Relaxed crystal structures

Hf3Sn (I4/mmm), relaxed in r2SCAN+rVV10:
{"group": "I4/mmm", "cell": {"a": 4.286, "c": 9.369}, "sites": [["Hf", "2a", 0, 0, 0], ["Hf", "4d", 0, 0.5, 0.25], ["Sn", "2b", 0, 0, 0.5]]}

Hf3Sn (P63/mmc), relaxed in r2SCAN+rVV10:
{"group": "P6_3/mmc", "cell": {"a": 6.224, "c": 5.06}, "sites": [["Hf", "6h", 0.8333, 0.6666, 0.25], ["Sn", "2c", "1/3", "2/3", 0.25]]}

Hf3Sn (Cmcm), relaxed in r2SCAN+rVV10:
{"group": "Cmcm", "cell": {"a": 6.096, "b": 11.019, "c": 5.051}, "sites": [["Hf", "4c", 0, 0.8218, 0.25], ["Hf", "8g", 0.246, 0.076, 0.25], ["Sn", "4c", 0, 0.3329, 0.25]]}

Pd3Sn (Pm-3m), relaxed in r2SCAN+rVV10:
{"group": "Pm-3m", "cell": {"a": 3.984}, "sites": [["Pd", "3c", 0, 0.5, 0.5], ["Sn", "1a", 0, 0, 0]]}

Pd3Sn (Pm-3m), relaxed in PBEsol:
{"group": "Pm-3m", "cell": {"a": 3.974}, "sites": [["Pd", "3c", 0, 0.5, 0.5], ["Sn", "1a", 0, 0, 0]]}
